Relaxed structures: Cmcm ZrSi2(010) on Fm-3m LiBr(100)

9 cells of ZrSi2(010) on 8 of LiBr(100), with [100] along [001]; the film is strained by −1.0% and −1.5% in the plane and +1.1% along its normal. The learned potential PET-MAD placed the film on the substrate, for up to three pairs of terminations. DFT then relaxed up to 6 Å on each side of the interface, with the rest of the substrate held and the rest of the film rigid, and the same atoms of each slab alone.

The interface (56 Br, 56 Li, 72 Si and 36 Zr atoms), relaxed in r2SCAN+rVV10:
220
Lattice="7.6956 7.6956 0 -7.6956 7.6956 0 0 0 46.08" pbc="T T F"
Br -1.922 5.768 6.989
Br 1.925 5.768 6.989
Br -5.77 9.615 6.989
Br -1.922 9.615 6.989
Br 1.925 9.615 6.989
Br 5.773 9.615 6.989
Br -1.922 13.463 6.989
Br 1.925 13.463 6.989
Li 0.002 0.001 7.224
Li -3.846 3.849 7.224
Li 0.002 3.849 7.224
Li 3.85 3.849 7.224
Li -3.846 7.697 7.224
Li 0.002 7.697 7.224
Li 3.85 7.697 7.224
Li 0.002 11.545 7.224
Li -1.912 1.931 9.703
Li -5.76 5.779 9.703
Li -1.912 5.779 9.703
Li 1.936 5.779 9.703
Li -5.76 9.627 9.703
Li -1.912 9.627 9.703
Li 1.936 9.627 9.703
Li -1.912 13.474 9.703
Br 0.002 3.845 9.786
Br -3.846 7.692 9.786
Br 0.002 7.692 9.786
Br 3.849 7.692 9.786
Br -3.846 11.54 9.786
Br 0.002 11.54 9.786
Br 3.849 11.54 9.786
Br 0.002 15.388 9.786
Li 0 0 12.469
Br -1.924 1.924 12.469
Br 1.924 1.924 12.469
Li -3.848 3.848 12.469
Li 0 3.848 12.469
Li 3.848 3.848 12.469
Br -5.772 5.772 12.469
Br -1.924 5.772 12.469
Br 1.924 5.772 12.469
Br 5.772 5.772 12.469
Li -3.848 7.696 12.469
Li 0 7.696 12.469
Li 3.848 7.696 12.469
Br -1.924 9.62 12.469
Br 1.924 9.62 12.469
Li 0 11.543 12.469
Br 0 0 15.19
Li -1.924 1.924 15.19
Li 1.924 1.924 15.19
Br -3.848 3.848 15.19
Br 0 3.848 15.19
Br 3.848 3.848 15.19
Li -5.772 5.772 15.19
Li -1.924 5.772 15.19
Li 1.924 5.772 15.19
Li 5.772 5.772 15.19
Br -3.848 7.696 15.19
Br 0 7.696 15.19
Br 3.848 7.696 15.19
Li -1.924 9.62 15.19
Li 1.924 9.62 15.19
Br 0 11.543 15.19
Li 0 0 17.911
Br -1.924 1.924 17.911
Br 1.924 1.924 17.911
Li -3.848 3.848 17.911
Li 0 3.848 17.911
Li 3.848 3.848 17.911
Br -5.772 5.772 17.911
Br -1.924 5.772 17.911
Br 1.924 5.772 17.911
Br 5.772 5.772 17.911
Li -3.848 7.696 17.911
Li 0 7.696 17.911
Li 3.848 7.696 17.911
Br -1.924 9.62 17.911
Br 1.924 9.62 17.911
Li 0 11.543 17.911
Li -1.923 5.759 20.407
Li 1.922 1.924 20.525
Li 1.924 9.619 20.524
Br 0.031 3.756 20.559
Li -5.65 5.786 20.629
Li 1.799 5.764 20.608
Li 5.763 5.778 20.636
Br -3.878 7.785 20.564
Br 0.034 7.794 20.576
Br 3.812 11.453 20.576
Li -1.923 1.977 20.711
Li -1.933 9.571 20.684
Br -0.002 0.029 20.777
Br 3.843 7.726 20.757
Br -3.851 11.514 20.753
Br -0.001 11.52 20.787
Br -1.905 5.769 22.818
Br -5.53 5.795 23.223
Br 1.685 5.763 23.208
Br 5.733 5.775 23.357
Li 3.731 4.086 23.498
Li 3.706 7.449 23.492
Li 0.118 11.793 23.488
Li 0.057 15.133 23.515
Li -3.69 4.007 23.697
Li -3.626 7.501 23.736
Li -0.143 7.579 23.693
Br -1.95 9.446 23.748
Br -1.93 2.098 23.752
Li -0.19 4.013 23.773
Br 1.904 1.953 24.067
Br 1.903 9.617 24.079
Si -1.964 5.776 25.777
Si 3.152 5.761 26.097
Si 0.617 13.495 26.097
Zr 5.735 5.781 26.418
Zr 0.68 0.701 26.591
Zr -1.964 3.207 26.563
Zr 3.091 3.166 26.606
Zr -4.506 5.785 26.594
Zr 0.576 5.776 26.619
Zr -1.955 8.349 26.56
Zr 3.135 8.368 26.64
Zr 0.642 10.888 26.625
Si 5.746 8.305 27.245
Si -1.973 10.951 27.227
Si 0.57 3.262 27.345
Si -4.494 8.296 27.34
Si 0.575 8.289 27.308
Si 3.202 10.971 27.305
Si 4.298 4.635 28.534
Si -0.52 14.618 28.53
Si -0.839 4.602 28.643
Si -3.082 6.951 28.628
Si 2.031 6.96 28.635
Si 1.741 12.298 28.624
Si 1.885 1.93 28.805
Si -0.691 9.647 28.764
Si 4.462 9.614 28.773
Zr -0.681 1.922 29.601
Zr 1.816 4.485 29.646
Zr -5.739 7.072 29.643
Zr 4.544 7.066 29.64
Zr -3.242 9.637 29.599
Zr 1.885 9.63 29.608
Zr -0.769 12.191 29.638
Zr -3.319 4.474 29.653
Zr -0.605 7.089 29.652
Si 0.603 0.65 31.772
Si -1.962 3.215 31.772
Si 0.604 3.215 31.772
Si 3.168 3.215 31.772
Si -4.528 5.78 31.772
Si -1.961 5.78 31.772
Si 0.603 5.78 31.772
Si 3.169 5.78 31.772
Si 5.733 5.78 31.772
Si -4.526 8.346 31.772
Si -1.962 8.345 31.772
Si 0.604 8.346 31.772
Si 3.168 8.345 31.772
Si 5.735 8.346 31.772
Si -1.961 10.911 31.772
Si 0.603 10.91 31.772
Si 3.169 10.911 31.772
Si 0.604 13.476 31.772
Zr 1.884 1.932 33.924
Zr -0.681 4.498 33.924
Zr 4.449 4.498 33.924
Zr -3.247 7.063 33.924
Zr 1.884 7.063 33.924
Zr 7.014 7.063 33.924
Zr -0.681 9.628 33.924
Zr 4.449 9.628 33.924
Zr 1.884 12.193 33.924
Si -0.681 1.931 34.745
Si -3.246 4.497 34.745
Si 1.885 4.497 34.745
Si -5.811 7.062 34.745
Si -0.681 7.062 34.745
Si 4.45 7.062 34.745
Si -3.246 9.627 34.745
Si 1.885 9.627 34.745
Si -0.681 12.192 34.745
Si 0.604 0.649 36.302
Si -1.961 3.214 36.302
Si 3.169 3.214 36.302
Si -4.526 5.779 36.302
Si 0.604 5.779 36.302
Si 5.735 5.779 36.302
Si -1.961 8.345 36.302
Si 3.169 8.345 36.302
Si 0.604 10.91 36.302
Zr 0.604 3.214 37.067
Zr -1.961 5.779 37.067
Zr 3.169 5.779 37.067
Zr -4.526 8.344 37.067
Zr 0.604 8.344 37.067
Zr 5.734 8.344 37.067
Zr -1.961 10.909 37.067
Zr 3.169 10.909 37.067
Zr 0.604 13.474 37.067
Si -0.673 1.927 39.257
Si 1.887 1.935 39.258
Si -3.238 4.492 39.257
Si -0.678 4.5 39.258
Si 1.892 4.492 39.257
Si 4.452 4.5 39.258
Si -5.804 7.058 39.257
Si -3.243 7.066 39.258
Si -0.673 7.058 39.257
Si 1.887 7.066 39.258
Si 4.457 7.058 39.257
Si 7.017 7.066 39.258
Si -3.239 9.623 39.257
Si -0.678 9.631 39.258
Si 1.892 9.623 39.257
Si 4.452 9.631 39.258
Si -0.673 12.188 39.257
Si 1.887 12.196 39.258

The strained slab of Cmcm ZrSi2(010) alone (72 Si and 36 Zr atoms), relaxed in r2SCAN+rVV10:
108
Lattice="7.6956 7.6956 0 -7.6956 7.6956 0 0 0 25.6" pbc="T T F"
Zr -1.831 3.218 6.463
Zr -4.404 5.781 6.458
Zr 0.717 5.777 6.463
Zr -6.98 8.34 6.463
Zr -1.831 8.347 6.464
Zr 3.291 8.345 6.457
Zr -4.405 10.911 6.457
Zr 0.717 10.906 6.462
Zr -1.83 13.48 6.464
Si 3.291 5.779 6.781
Si -4.405 8.346 6.781
Si 3.291 10.91 6.771
Si 0.733 3.214 6.954
Si -1.846 5.779 6.97
Si 0.732 8.345 6.965
Si 5.85 8.345 6.969
Si -1.846 10.91 6.954
Si 0.733 13.475 6.965
Si -0.554 4.495 8.587
Si 2.026 7.035 8.554
Si -3.139 7.091 8.555
Si -5.672 9.601 8.552
Si -0.559 9.628 8.586
Si 4.555 9.656 8.554
Si -3.136 12.219 8.552
Si 2.027 12.164 8.553
Si -0.556 14.757 8.589
Zr -0.557 1.931 9.467
Zr -3.12 4.51 9.471
Zr 2.009 4.484 9.471
Zr -5.688 7.049 9.471
Zr -0.556 7.062 9.467
Zr 4.575 7.075 9.471
Zr -3.122 9.64 9.471
Zr 2.007 9.614 9.471
Zr -0.555 12.192 9.467
Si -1.839 3.214 11.608
Si 0.727 3.214 11.608
Si -4.404 5.779 11.608
Si -1.838 5.779 11.608
Si 0.726 5.779 11.608
Si 3.292 5.779 11.608
Si -6.97 8.344 11.608
Si -4.403 8.345 11.608
Si -1.839 8.344 11.608
Si 0.727 8.345 11.608
Si 3.291 8.344 11.608
Si 5.858 8.345 11.608
Si -4.404 10.909 11.608
Si -1.838 10.91 11.608
Si 0.726 10.909 11.608
Si 3.292 10.91 11.608
Si -1.839 13.475 11.608
Si 0.727 13.475 11.608
Zr -0.558 4.497 13.76
Zr -3.124 7.062 13.76
Zr 2.007 7.062 13.76
Zr -5.689 9.627 13.76
Zr -0.558 9.627 13.76
Zr 4.572 9.627 13.76
Zr -3.124 12.192 13.76
Zr 2.007 12.192 13.76
Zr -0.558 14.757 13.76
Si -0.557 1.931 14.581
Si -3.123 4.496 14.581
Si 2.008 4.496 14.581
Si -5.688 7.061 14.581
Si -0.557 7.061 14.581
Si 4.573 7.061 14.581
Si -3.123 9.626 14.581
Si 2.008 9.626 14.581
Si -0.558 12.191 14.581
Si -1.838 3.213 16.138
Si -4.403 5.778 16.138
Si 0.727 5.778 16.138
Si -6.968 8.344 16.138
Si -1.838 8.344 16.138
Si 3.293 8.344 16.138
Si -4.403 10.909 16.138
Si 0.727 10.909 16.138
Si -1.838 13.474 16.138
Zr 0.727 3.213 16.903
Zr -1.838 5.778 16.903
Zr 3.292 5.778 16.903
Zr -4.403 8.343 16.903
Zr 0.727 8.343 16.903
Zr 5.857 8.343 16.903
Zr -1.838 10.908 16.903
Zr 3.292 10.908 16.903
Zr 0.727 13.473 16.903
Si -0.55 1.926 19.093
Si -3.115 4.491 19.093
Si -0.555 4.499 19.094
Si 2.015 4.491 19.093
Si -5.681 7.056 19.093
Si -3.12 7.065 19.094
Si -0.55 7.056 19.093
Si 2.01 7.065 19.094
Si 4.58 7.056 19.093
Si -5.686 9.63 19.094
Si -3.115 9.622 19.093
Si -0.555 9.63 19.094
Si 2.015 9.622 19.093
Si 4.575 9.63 19.094
Si -3.12 12.195 19.094
Si -0.55 12.187 19.093
Si 2.01 12.195 19.094
Si -0.555 14.76 19.094

The interface (56 Br, 56 Li, 72 Si and 36 Zr atoms), relaxed in r2SCAN+rVV10:
220
Lattice="7.6956 7.6956 0 -7.6956 7.6956 0 0 0 46.08" pbc="T T F"
Br -1.922 5.768 6.785
Br 1.925 5.768 6.785
Br -5.77 9.615 6.785
Br -1.922 9.615 6.785
Br 1.925 9.615 6.785
Br 5.773 9.615 6.785
Br -1.922 13.463 6.785
Br 1.925 13.463 6.785
Li 0.002 0.001 7.02
Li -3.846 3.849 7.02
Li 0.002 3.849 7.02
Li 3.85 3.849 7.02
Li -3.846 7.697 7.02
Li 0.002 7.697 7.02
Li 3.85 7.697 7.02
Li 0.002 11.545 7.02
Li -1.912 1.931 9.499
Li -5.76 5.779 9.499
Li -1.912 5.779 9.499
Li 1.936 5.779 9.499
Li -5.76 9.627 9.499
Li -1.912 9.627 9.499
Li 1.936 9.627 9.499
Li -1.912 13.474 9.499
Br 0.002 3.845 9.583
Br -3.846 7.692 9.583
Br 0.002 7.692 9.583
Br 3.849 7.692 9.583
Br -3.846 11.54 9.583
Br 0.002 11.54 9.583
Br 3.849 11.54 9.583
Br 0.002 15.388 9.583
Li 0 0 12.266
Br -1.924 1.924 12.266
Br 1.924 1.924 12.266
Li -3.848 3.848 12.266
Li 0 3.848 12.266
Li 3.848 3.848 12.266
Br -5.772 5.772 12.266
Br -1.924 5.772 12.266
Br 1.924 5.772 12.266
Br 5.772 5.772 12.266
Li -3.848 7.696 12.266
Li 0 7.696 12.266
Li 3.848 7.696 12.266
Br -1.924 9.62 12.266
Br 1.924 9.62 12.266
Li 0 11.543 12.266
Br 0 0 14.986
Li -1.924 1.924 14.986
Li 1.924 1.924 14.986
Br -3.848 3.848 14.986
Br 0 3.848 14.986
Br 3.848 3.848 14.986
Li -5.772 5.772 14.986
Li -1.924 5.772 14.986
Li 1.924 5.772 14.986
Li 5.772 5.772 14.986
Br -3.848 7.696 14.986
Br 0 7.696 14.986
Br 3.848 7.696 14.986
Li -1.924 9.62 14.986
Li 1.924 9.62 14.986
Br 0 11.543 14.986
Li 0 0 17.707
Br -1.924 1.924 17.707
Br 1.924 1.924 17.707
Li -3.848 3.848 17.707
Li 0 3.848 17.707
Li 3.848 3.848 17.707
Br -5.772 5.772 17.707
Br -1.924 5.772 17.707
Br 1.924 5.772 17.707
Br 5.772 5.772 17.707
Li -3.848 7.696 17.707
Li 0 7.696 17.707
Li 3.848 7.696 17.707
Br -1.924 9.62 17.707
Br 1.924 9.62 17.707
Li 0 11.543 17.707
Br 0.016 3.848 20.413
Br 3.833 3.849 20.417
Li -1.933 5.781 20.429
Li 1.921 5.789 20.415
Li 5.78 5.78 20.431
Br -7.686 7.699 20.402
Br -3.858 7.701 20.404
Br 0.009 7.69 20.401
Br 3.837 7.69 20.404
Li -5.776 9.608 20.417
Li -1.919 9.616 20.428
Li 1.921 9.623 20.404
Li 5.762 9.616 20.431
Br 0.004 11.544 20.408
Br 3.841 11.544 20.41
Li 1.922 13.468 20.403
Li -0.005 0.014 23.041
Li 0.011 3.856 23.005
Li 3.83 3.85 23.005
Li -3.851 7.708 23.041
Li -0.004 7.691 23.037
Li 3.845 7.689 23.04
Li -3.841 3.85 23.062
Br -1.928 5.783 23.116
Br 5.776 5.783 23.122
Br -1.916 9.607 23.118
Br 5.768 9.61 23.115
Li -0.015 11.543 23.062
Br -5.775 5.782 23.155
Br 1.917 5.789 23.219
Br -5.775 9.605 23.215
Br 1.922 9.61 23.153
Si -0.705 1.282 26.4
Si -5.833 6.397 26.411
Si -0.705 6.401 26.404
Si 4.428 6.404 26.416
Si -3.267 8.978 26.414
Si 1.863 8.983 26.413
Si -3.273 3.843 26.461
Si -0.698 11.538 26.469
Si 1.862 3.843 26.566
Zr -3.264 6.412 27.039
Zr 1.861 6.414 26.994
Zr -5.834 8.967 26.994
Zr -0.708 8.967 27.035
Zr 4.432 8.97 27.039
Zr 1.863 11.538 27.044
Zr -0.708 14.109 27.035
Zr -0.715 3.842 27.072
Zr -3.257 11.538 27.076
Si -1.987 2.557 29.179
Si 0.582 2.556 29.17
Si -4.553 5.13 29.168
Si -1.988 5.128 29.184
Si 0.582 5.128 29.166
Si 3.142 5.129 29.171
Si -7.112 7.689 29.15
Si -4.555 7.691 29.156
Si -1.985 7.691 29.168
Si 0.583 7.69 29.155
Si 3.141 7.691 29.152
Si 5.71 7.69 29.171
Si -4.554 10.253 29.167
Si -1.983 10.253 29.183
Si 0.581 10.25 29.167
Si 3.144 10.252 29.172
Si -1.983 12.825 29.179
Si 0.58 12.825 29.17
Zr -0.703 1.278 31.321
Zr -3.268 3.843 31.321
Zr 1.862 3.843 31.321
Zr -5.833 6.408 31.321
Zr -0.703 6.408 31.321
Zr 4.427 6.408 31.321
Zr -3.268 8.973 31.321
Zr 1.862 8.973 31.321
Zr -0.703 11.538 31.321
Si -0.702 3.842 32.143
Si -3.268 6.407 32.143
Si 1.863 6.407 32.143
Si -5.833 8.972 32.143
Si -0.702 8.972 32.143
Si 4.428 8.972 32.143
Si -3.267 11.537 32.143
Si 1.863 11.537 32.143
Si -0.702 14.102 32.143
Si 0.582 2.561 33.685
Si -1.983 5.126 33.685
Si 3.147 5.126 33.685
Si -4.548 7.692 33.685
Si 0.582 7.692 33.685
Si 5.713 7.692 33.685
Si -1.983 10.257 33.685
Si 3.147 10.257 33.685
Si 0.582 12.822 33.685
Zr -1.984 2.561 34.508
Zr -4.549 5.126 34.508
Zr 0.581 5.126 34.508
Zr -7.114 7.691 34.508
Zr -1.984 7.691 34.508
Zr 3.147 7.691 34.508
Zr -4.549 10.257 34.508
Zr 0.581 10.257 34.508
Zr -1.984 12.822 34.508
Si -0.701 1.279 36.66
Si -3.266 3.844 36.66
Si -0.701 3.846 36.66
Si 1.864 3.844 36.66
Si -5.831 6.409 36.66
Si -3.267 6.412 36.66
Si -0.701 6.409 36.66
Si 1.864 6.412 36.66
Si 4.43 6.409 36.66
Si -5.832 8.977 36.66
Si -3.266 8.974 36.66
Si -0.701 8.977 36.66
Si 1.864 8.974 36.66
Si 4.429 8.977 36.66
Si -3.267 11.542 36.66
Si -0.701 11.54 36.66
Si 1.864 11.542 36.66
Si -0.701 14.107 36.66
Zr 0.577 2.561 38.781
Zr -1.988 5.126 38.781
Zr 3.142 5.126 38.781
Zr -4.553 7.691 38.781
Zr 0.577 7.691 38.781
Zr 5.707 7.691 38.781
Zr -1.988 10.257 38.781
Zr 3.142 10.257 38.781
Zr 0.577 12.822 38.781
Si -1.989 2.561 39.423
Si -4.554 5.126 39.423
Si 0.576 5.126 39.423
Si -7.12 7.691 39.423
Si -1.989 7.691 39.423
Si 3.141 7.691 39.423
Si -4.554 10.256 39.423
Si 0.576 10.256 39.423
Si -1.989 12.821 39.423

The strained slab of Cmcm ZrSi2(010) alone (72 Si and 36 Zr atoms), relaxed in r2SCAN+rVV10:
108
Lattice="7.6956 7.6956 0 -7.6956 7.6956 0 0 0 26.88" pbc="T T F"
Si -0.706 1.28 6.932
Si -3.271 3.845 6.932
Si 1.859 3.845 6.932
Si -5.836 6.41 6.932
Si -0.706 6.41 6.932
Si 4.424 6.41 6.932
Si -3.271 8.976 6.932
Si 1.859 8.976 6.932
Si -0.706 11.541 6.932
Zr -0.706 3.845 7.554
Zr -3.271 6.41 7.554
Zr 1.859 6.41 7.554
Zr -5.836 8.975 7.554
Zr -0.706 8.975 7.554
Zr 4.425 8.975 7.554
Zr -3.271 11.54 7.554
Zr 1.859 11.54 7.554
Zr -0.706 14.106 7.554
Si -1.988 2.562 9.691
Si 0.577 2.562 9.697
Si -4.554 5.128 9.691
Si -1.988 5.128 9.697
Si 0.577 5.128 9.691
Si 3.142 5.128 9.697
Si -7.119 7.693 9.691
Si -4.553 7.693 9.697
Si -1.988 7.693 9.691
Si 0.577 7.693 9.697
Si 3.142 7.693 9.691
Si 5.707 7.693 9.697
Si -4.554 10.258 9.691
Si -1.988 10.258 9.697
Si 0.577 10.258 9.691
Si 3.142 10.258 9.697
Si -1.988 12.823 9.691
Si 0.577 12.823 9.697
Zr -0.704 1.28 11.847
Zr -3.269 3.845 11.847
Zr 1.861 3.845 11.847
Zr -5.834 6.41 11.847
Zr -0.704 6.41 11.847
Zr 4.426 6.41 11.847
Zr -3.269 8.975 11.847
Zr 1.861 8.975 11.847
Zr -0.704 11.54 11.847
Si -0.703 3.844 12.668
Si -3.268 6.409 12.668
Si 1.862 6.409 12.668
Si -5.834 8.974 12.668
Si -0.703 8.974 12.668
Si 4.427 8.974 12.668
Si -3.268 11.54 12.668
Si 1.862 11.54 12.668
Si -0.703 14.105 12.668
Si 0.581 2.563 14.211
Si -1.984 5.129 14.211
Si 3.146 5.129 14.211
Si -4.549 7.694 14.211
Si 0.581 7.694 14.211
Si 5.712 7.694 14.211
Si -1.984 10.259 14.211
Si 3.146 10.259 14.211
Si 0.581 12.824 14.211
Zr -1.985 2.563 15.033
Zr -4.55 5.128 15.033
Zr 0.58 5.128 15.033
Zr -7.115 7.694 15.033
Zr -1.985 7.694 15.033
Zr 3.146 7.694 15.033
Zr -4.55 10.259 15.033
Zr 0.58 10.259 15.033
Zr -1.985 12.824 15.033
Si -0.702 1.281 17.185
Si -3.267 3.846 17.185
Si -0.702 3.849 17.185
Si 1.863 3.846 17.185
Si -5.832 6.411 17.185
Si -3.267 6.414 17.185
Si -0.702 6.411 17.185
Si 1.863 6.414 17.185
Si 4.429 6.411 17.185
Si -5.833 8.979 17.185
Si -3.267 8.977 17.185
Si -0.702 8.979 17.185
Si 1.863 8.977 17.185
Si 4.428 8.979 17.185
Si -3.268 11.544 17.185
Si -0.702 11.542 17.185
Si 1.863 11.544 17.185
Si -0.702 14.11 17.185
Zr 0.576 2.563 19.306
Zr -1.989 5.128 19.306
Zr 3.141 5.128 19.306
Zr -4.554 7.693 19.306
Zr 0.576 7.693 19.306
Zr 5.706 7.693 19.306
Zr -1.989 10.259 19.306
Zr 3.141 10.259 19.306
Zr 0.576 12.824 19.306
Si -1.99 2.563 19.948
Si -4.555 5.128 19.948
Si 0.575 5.128 19.948
Si -7.121 7.693 19.948
Si -1.99 7.693 19.948
Si 3.14 7.693 19.948
Si -4.556 10.258 19.948
Si 0.575 10.258 19.948
Si -1.99 12.823 19.948

The interface (56 Br, 56 Li, 72 Si and 36 Zr atoms), relaxed in r2SCAN+rVV10:
220
Lattice="7.6956 7.6956 0 -7.6956 7.6956 0 0 0 46.08" pbc="T T F"
Br -1.922 5.768 6.876
Br 1.925 5.768 6.876
Br -5.77 9.615 6.876
Br -1.922 9.615 6.876
Br 1.925 9.615 6.876
Br 5.773 9.615 6.876
Br -1.922 13.463 6.876
Br 1.925 13.463 6.876
Li 0.002 0.001 7.111
Li -3.846 3.849 7.111
Li 0.002 3.849 7.111
Li 3.85 3.849 7.111
Li -3.846 7.697 7.111
Li 0.002 7.697 7.111
Li 3.85 7.697 7.111
Li 0.002 11.545 7.111
Li -1.912 1.931 9.59
Li -5.76 5.779 9.59
Li -1.912 5.779 9.59
Li 1.936 5.779 9.59
Li -5.76 9.627 9.59
Li -1.912 9.627 9.59
Li 1.936 9.627 9.59
Li -1.912 13.474 9.59
Br 0.002 3.845 9.674
Br -3.846 7.692 9.674
Br 0.002 7.692 9.674
Br 3.849 7.692 9.674
Br -3.846 11.54 9.674
Br 0.002 11.54 9.674
Br 3.849 11.54 9.674
Br 0.002 15.388 9.674
Li 0 0 12.357
Br -1.924 1.924 12.357
Br 1.924 1.924 12.357
Li -3.848 3.848 12.357
Li 0 3.848 12.357
Li 3.848 3.848 12.357
Br -5.772 5.772 12.357
Br -1.924 5.772 12.357
Br 1.924 5.772 12.357
Br 5.772 5.772 12.357
Li -3.848 7.696 12.357
Li 0 7.696 12.357
Li 3.848 7.696 12.357
Br -1.924 9.62 12.357
Br 1.924 9.62 12.357
Li 0 11.543 12.357
Br 0 0 15.077
Li -1.924 1.924 15.077
Li 1.924 1.924 15.077
Br -3.848 3.848 15.077
Br 0 3.848 15.077
Br 3.848 3.848 15.077
Li -5.772 5.772 15.077
Li -1.924 5.772 15.077
Li 1.924 5.772 15.077
Li 5.772 5.772 15.077
Br -3.848 7.696 15.077
Br 0 7.696 15.077
Br 3.848 7.696 15.077
Li -1.924 9.62 15.077
Li 1.924 9.62 15.077
Br 0 11.543 15.077
Li 0 0 17.798
Br -1.924 1.924 17.798
Br 1.924 1.924 17.798
Li -3.848 3.848 17.798
Li 0 3.848 17.798
Li 3.848 3.848 17.798
Br -5.772 5.772 17.798
Br -1.924 5.772 17.798
Br 1.924 5.772 17.798
Br 5.772 5.772 17.798
Li -3.848 7.696 17.798
Li 0 7.696 17.798
Li 3.848 7.696 17.798
Br -1.924 9.62 17.798
Br 1.924 9.62 17.798
Li 0 11.543 17.798
Li -1.922 1.926 20.542
Li 1.919 1.92 20.536
Br 0.013 3.853 20.513
Br 3.842 3.862 20.522
Li -1.927 5.771 20.525
Li 1.922 5.771 20.541
Br -3.839 7.711 20.462
Br 0.016 7.69 20.516
Br 3.84 7.683 20.525
Br 7.676 7.702 20.488
Li -1.92 9.621 20.541
Li 1.918 9.625 20.541
Br -0.015 11.534 20.498
Br 3.854 11.523 20.47
Li -1.921 13.466 20.543
Li 1.919 13.466 20.494
Li -0.025 3.833 23.148
Li -3.861 3.872 23.079
Br -5.759 5.776 23.1
Li -7.67 7.68 23.119
Li -3.86 7.677 23.064
Li -0.026 7.706 23.146
Li 3.857 7.714 23.146
Li -3.834 11.521 23.142
Br -1.949 5.77 23.19
Br -5.769 9.594 23.233
Br -1.926 9.61 23.246
Li 0.029 11.568 23.156
Br -1.923 1.93 23.253
Br 1.92 5.766 23.346
Br 1.931 9.638 23.264
Br -1.912 13.47 23.294
Si 0.366 12.039 26.448
Si 0.18 4.227 26.495
Si 0.19 7.114 26.514
Si 0.39 14.698 26.5
Si 3.034 4.265 26.586
Si -4.776 6.943 26.594
Si 3.028 7.075 26.594
Si 2.924 12.114 26.584
Si 0.299 1.809 26.68
Si -2.248 4.366 26.681
Si -2.236 6.978 26.69
Si 5.42 7.032 26.691
Si 0.283 9.52 26.674
Si 2.961 9.477 26.721
Si -4.74 9.554 26.717
Si -2.269 11.999 26.674
Si -2.259 9.537 26.773
Si 5.424 9.479 26.775
Zr 1.598 5.669 28.614
Zr -6.074 8.238 28.846
Zr 1.622 10.803 28.822
Zr -0.94 13.364 28.762
Zr -0.964 3.093 28.906
Zr -3.515 5.67 28.872
Zr -0.965 8.244 28.922
Zr 4.181 8.237 28.978
Zr -3.513 10.795 28.969
Si 1.61 3.121 29.592
Si -0.939 5.67 29.595
Si 4.168 5.666 29.581
Si -3.525 8.227 29.615
Si 1.605 8.22 29.588
Si 6.753 8.222 29.603
Si -0.937 10.815 29.6
Si 4.172 10.805 29.61
Si 1.613 13.366 29.598
Si 0.331 4.387 31.166
Si -2.234 6.952 31.166
Si 2.896 6.952 31.166
Si -4.799 9.518 31.166
Si 0.331 9.518 31.166
Si 5.461 9.518 31.166
Si -2.234 12.083 31.166
Si 2.896 12.083 31.166
Si 0.331 14.648 31.166
Zr 0.33 1.822 31.988
Zr -2.235 4.387 31.988
Zr 2.895 4.387 31.988
Zr -4.8 6.952 31.988
Zr 0.33 6.952 31.988
Zr 5.46 6.952 31.988
Zr -2.235 9.517 31.988
Zr 2.895 9.517 31.988
Zr 0.33 12.082 31.988
Si -0.953 3.103 34.14
Si 1.614 3.103 34.14
Si -3.518 5.668 34.14
Si -0.951 5.669 34.14
Si 1.613 5.668 34.14
Si 4.179 5.669 34.14
Si -6.083 8.233 34.14
Si -3.516 8.234 34.14
Si -0.953 8.233 34.14
Si 1.614 8.234 34.14
Si 4.178 8.233 34.14
Si 6.744 8.234 34.14
Si -3.518 10.799 34.14
Si -0.951 10.799 34.14
Si 1.613 10.799 34.14
Si 4.179 10.799 34.14
Si -0.953 13.364 34.14
Si 1.614 13.364 34.14
Zr 0.328 4.387 36.263
Zr -2.238 6.952 36.263
Zr 2.893 6.952 36.263
Zr -4.803 9.517 36.263
Zr 0.328 9.517 36.263
Zr 5.458 9.517 36.263
Zr -2.237 12.082 36.263
Zr 2.893 12.082 36.263
Zr 0.328 14.647 36.263
Si 0.329 1.82 37.188
Si -2.236 4.385 37.188
Si 2.894 4.385 37.188
Si -4.801 6.951 37.188
Si 0.329 6.951 37.188
Si 5.459 6.951 37.188
Si -2.236 9.516 37.188
Si 2.894 9.516 37.188
Si 0.329 12.081 37.188
Si -0.958 3.103 38.878
Si -3.524 5.669 38.878
Si 1.607 5.669 38.878
Si -6.089 8.234 38.878
Si -0.958 8.234 38.878
Si 4.172 8.234 38.878
Si -3.524 10.799 38.878
Si 1.607 10.799 38.878
Si -0.958 13.364 38.878
Zr 1.608 3.104 39.235
Zr -0.958 5.669 39.235
Zr 4.173 5.669 39.235
Zr -3.523 8.235 39.235
Zr 1.608 8.235 39.235
Zr 6.738 8.235 39.235
Zr -0.958 10.8 39.235
Zr 4.173 10.8 39.235
Zr 1.608 13.365 39.235
